Relaxed crystal structures

Co(OH)2 (C2/m), relaxed in r2SCAN+U+rVV10:
{"group": "C2/m", "cell": {"a": 5.503, "b": 3.165, "c": 4.53, "beta": 91.09}, "sites": [["Co", "2a", 0, 0, 0], ["O", "4i", 0.3349, 0, 0.7691], ["H", "4i", 0.3355, 0, 0.5563]]}

CoO(OH) (R3m), relaxed in r2SCAN+U+rVV10:
{"group": "R3m", "cell": {"a": 2.84, "c": 13.075}, "sites": [["Co", "3a", 0, 0, 0], ["O", "3a", 0, 0, 0.4077], ["O", "3a", 0, 0, 0.5941], ["H", "3a", 0, 0, 0.4902]]}

CoO(OH) (Cmc21), relaxed in r2SCAN+U+rVV10:
{"group": "Cmc2_1", "cell": {"a": 2.829, "b": 11.709, "c": 3.777}, "sites": [["Co", "4a", 0, 0.6819, 0.25], ["O", "4a", 0, 0.2912, 0.2478], ["O", "4a", 0, 0.075, 0.2412], ["H", "4a", 0, 0.0219, 0.4494]]}

CoO(OH) (Cmc21), relaxed in HSE06+D3:
{"group": "Cmc2_1", "cell": {"a": 2.814, "b": 11.673, "c": 3.751}, "sites": [["Co", "4a", 0, 0.6821, 0.25], ["O", "4a", 0, 0.2907, 0.2479], ["O", "4a", 0, 0.0758, 0.2415], ["H", "4a", 0, 0.0224, 0.4477]]}

CoO(OH) (R3m), relaxed in HSE06+D3:
{"group": "R3m", "cell": {"a": 2.826, "c": 13.012}, "sites": [["Co", "3a", 0, 0, 0], ["O", "3a", 0, 0, 0.4073], ["O", "3a", 0, 0, 0.5948], ["H", "3a", 0, 0, 0.4887]]}

Co(OH)3 (P212121), relaxed in r2SCAN+U+rVV10:
{"group": "P2_12_12_1", "cell": {"a": 4.956, "b": 5.031, "c": 7.139}, "sites": [["Co", "4a", 0.7518, -0.0005, 0.0004], ["O", "4a", 0.383, 0.4601, 0.2498], ["O", "4a", 0.9201, 0.3278, 0.0657], ["O", "4a", 0.9159, 0.3276, 0.4324], ["H", "4a", 0.4582, 0.2798, 0.251], ["H", "4a", 0.9173, 0.3343, 0.2055], ["H", "4a", 0.7843, 0.4627, 0.48]]}

Co(OH)F (Pnma), relaxed in r2SCAN+U+rVV10:
{"group": "Pbnm", "cell": {"a": 4.62, "b": 10.203, "c": 3.143}, "sites": [["Co", "4c", 0.013, 0.8706, 0.25], ["F", "4c", 0.7259, 0.1983, 0.25], ["O", "4c", 0.2165, 0.0541, 0.25], ["H", "4c", 0.4202, 0.0764, 0.25]]}

Co(OH)2F (P212121), relaxed in r2SCAN+U+rVV10:
{"group": "P2_12_12_1", "cell": {"a": 4.874, "b": 5.039, "c": 7.012}, "sites": [["Co", "4a", 0.7504, -0.0009, -0.0002], ["F", "4a", 0.3777, 0.4583, 0.2501], ["O", "4a", 0.9159, 0.3285, 0.0643], ["O", "4a", 0.9163, 0.328, 0.4322], ["H", "4a", 0.9052, 0.3363, 0.2072], ["H", "4a", 0.7811, 0.4632, 0.4809]]}

RhO(OH) (Cmc21), no spin, relaxed in r2SCAN+U+rVV10:
{"group": "Cmc2_1", "cell": {"a": 3.097, "b": 11.912, "c": 4.038}, "sites": [["Rh", "4a", 0, 0.6774, 0.25], ["O", "4a", 0, 0.2905, 0.2487], ["O", "4a", 0, 0.0669, 0.2381], ["H", "4a", 0, 0.0171, 0.4392]]}

CoO(OH)2 (P212121), relaxed in r2SCAN+U+rVV10:
{"group": "P2_12_12_1", "cell": {"a": 4.923, "b": 5.026, "c": 6.833}, "sites": [["Co", "4a", 0.7499, 0.0005, 0.0002], ["O", "4a", 0.3817, 0.462, 0.2499], ["O", "4a", 0.916, 0.3303, 0.0648], ["O", "4a", 0.9166, 0.3298, 0.4332], ["H", "4a", 0.9061, 0.338, 0.2125], ["H", "4a", 0.7816, 0.4653, 0.4836]]}

Co(OH)3 (P21), relaxed in r2SCAN+U+rVV10:
{"group": "P2_1", "cell": {"a": 2.84, "b": 7.049, "c": 4.767, "beta": 88.51}, "sites": [["Co", "2a", 0.0032, 0, 0.0037], ["O", "2a", -0.0051, 0.2494, 0.1666], ["O", "2a", 0.5146, 0.0643, 0.7567], ["O", "2a", 0.5078, 0.4262, 0.7558], ["H", "2a", 0.2912, 0.2541, 0.2638], ["H", "2a", 0.5166, 0.2064, 0.7415], ["H", "2a", 0.5064, 0.4862, 0.5663]]}

Co(OH)3·H2O (P21), relaxed in r2SCAN+U+rVV10:
{"group": "P2_1", "cell": {"a": 4.73, "b": 5.667, "c": 5.177, "beta": 89.35}, "sites": [["Co", "2a", 0.0004, 0, -0.0101], ["O", "2a", -0.2048, 0.0146, 0.3158], ["O", "2a", 0.1774, -0.0276, -0.3392], ["O", "2a", 0.233, 0.2467, 0.1149], ["O", "2a", -0.2374, 0.2541, -0.1166], ["H", "2a", -0.2506, 0.1863, 0.324], ["H", "2a", -0.0582, -0.0047, 0.4581], ["H", "2a", 0.3124, 0.0973, -0.3699], ["H", "2a", 0.4139, 0.2546, 0.0207], ["H", "2a", -0.2477, 0.2783, -0.3014]]}

CoO(OH) (P21/c), relaxed in r2SCAN+U+rVV10:
{"group": "P2_1/c", "cell": {"a": 6.031, "b": 3.776, "c": 5.655, "beta": 103.56}, "sites": [["Co", "4e", 0.364, 0.25, 0.591], ["O", "4e", 0.5823, 0.2501, 0.3956], ["O", "4e", 0.1504, 0.2382, 0.2876], ["H", "4e", 0.0443, 0.446, 0.2611]]}

CoFeO2(OH)2 (Pmc21), relaxed in r2SCAN+U+rVV10:
{"group": "Pmc2_1", "cell": {"a": 2.938, "b": 12.026, "c": 3.868}, "sites": [["Co", "2b", 0.5, 0.172, 0.25], ["Fe", "2a", 0, 0.3136, 0.7483], ["O", "2a", 0, 0.0708, 0.2426], ["O", "2a", 0, 0.2783, 0.2483], ["O", "2b", 0.5, 0.1968, 0.7473], ["O", "2b", 0.5, 0.4266, 0.7434], ["H", "2a", 0, 0.0195, 0.4478], ["H", "2b", 0.5, 0.4818, 0.9365]]}

CoCrO2(OH)2 (Pmc21), relaxed in r2SCAN+U+rVV10:
{"group": "Pmc2_1", "cell": {"a": 2.899, "b": 11.878, "c": 3.869}, "sites": [["Co", "2b", 0.5, 0.1754, 0.25], ["Cr", "2a", 0, 0.3141, 0.7492], ["O", "2a", 0, 0.0718, 0.2424], ["O", "2a", 0, 0.2841, 0.2479], ["O", "2b", 0.5, 0.2008, 0.7474], ["O", "2b", 0.5, 0.4266, 0.7436], ["H", "2a", 0, 0.0197, 0.4467], ["H", "2b", 0.5, 0.4815, 0.9397]]}

Co3RhO4(OH)4 (Pmc21), no spin, relaxed in r2SCAN+U+rVV10:
{"group": "Pmc2_1", "cell": {"a": 11.575, "b": 11.766, "c": 3.859}, "sites": [["Rh", "4c", 0.1297, 0.181, 0.25], ["Co", "4c", 0.3795, 0.1869, 0.2508], ["Co", "2a", 0, 0.3227, 0.7518], ["Co", "4c", 0.2532, 0.3224, 0.7514], ["Co", "2b", 0.5, 0.3219, 0.751], ["O", "2a", 0, 0.0667, 0.2387], ["O", "4c", 0.2649, 0.0727, 0.2397], ["O", "2b", 0.5, 0.0789, 0.2411], ["O", "2a", 0, 0.2971, 0.2487], ["O", "4c", 0.2579, 0.2971, 0.2484], ["O", "2b", 0.5, 0.2968, 0.2481], ["O", "4c", 0.1275, 0.2154, 0.749], ["O", "4c", 0.3772, 0.2136, 0.7478], ["O", "4c", 0.1266, 0.4265, 0.7435], ["O", "4c", 0.3767, 0.4276, 0.7434], ["H", "2a", 0, 0.0148, 0.4496], ["H", "4c", 0.267, 0.0209, 0.4461], ["H", "2b", 0.5, 0.0275, 0.4449], ["H", "4c", 0.1265, 0.4795, 0.9468], ["H", "4c", 0.3767, 0.4798, 0.9493]]}

RhO(OH) (R3m), no spin, relaxed in r2SCAN+U+rVV10:
{"group": "R3m", "cell": {"a": 3.111, "c": 13.133}, "sites": [["Rh", "3a", 0, 0, 0], ["O", "3a", 0, 0, 0.4082], ["O", "3a", 0, 0, 0.5936], ["H", "3a", 0, 0, 0.4901]]}

Co4RhO5(OH)5 (P21), relaxed in r2SCAN+U+rVV10:
{"group": "P2_1", "cell": {"a": 28.855, "b": 3.845, "c": 6.038, "beta": 103.8}, "sites": [["Rh", "2a", 0.0734, 0.2498, 0.3515], ["Rh", "2a", 0.9647, 0.25, 0.3519], ["Co", "2a", 0.1759, 0.2502, 0.3648], ["Co", "2a", 0.2735, 0.2504, 0.367], ["Co", "2a", 0.3711, 0.2505, 0.3666], ["Co", "2a", 0.4688, 0.2505, 0.3651], ["Co", "2a", 0.5665, 0.2504, 0.3635], ["Co", "2a", 0.6643, 0.2504, 0.3625], ["Co", "2a", 0.7623, 0.2503, 0.3634], ["Co", "2a", 0.8606, 0.2506, 0.3641], ["O", "2a", 0.008, 0.2392, 0.1327], ["O", "2a", 0.118, 0.24, 0.1398], ["O", "2a", 0.2143, 0.2415, 0.1512], ["O", "2a", 0.3116, 0.2419, 0.1522], ["O", "2a", 0.4091, 0.2419, 0.1514], ["O", "2a", 0.5068, 0.2419, 0.1498], ["O", "2a", 0.6046, 0.2419, 0.1485], ["O", "2a", 0.7027, 0.2418, 0.1484], ["O", "2a", 0.8009, 0.2417, 0.1503], ["O", "2a", 0.8978, 0.2403, 0.1441], ["O", "2a", 0.0309, 0.2492, 0.5779], ["O", "2a", 0.1376, 0.2479, 0.583], ["O", "2a", 0.2353, 0.2475, 0.5851], ["O", "2a", 0.3332, 0.2474, 0.5854], ["O", "2a", 0.431, 0.2475, 0.5842], ["O", "2a", 0.5287, 0.2475, 0.5826], ["O", "2a", 0.6263, 0.2475, 0.5811], ["O", "2a", 0.7241, 0.2474, 0.5808], ["O", "2a", 0.8222, 0.2475, 0.5825], ["O", "2a", 0.922, 0.249, 0.5793], ["H", "2a", 0.0019, 0.45, 0.027], ["H", "2a", 0.1132, 0.4478, 0.0348], ["H", "2a", 0.2091, 0.4469, 0.0469], ["H", "2a", 0.3065, 0.4472, 0.0476], ["H", "2a", 0.4041, 0.4473, 0.0467], ["H", "2a", 0.5018, 0.4473, 0.0452], ["H", "2a", 0.5996, 0.4473, 0.0439], ["H", "2a", 0.6976, 0.4471, 0.0439], ["H", "2a", 0.7956, 0.447, 0.0457], ["H", "2a", 0.8914, 0.4466, 0.038]]}
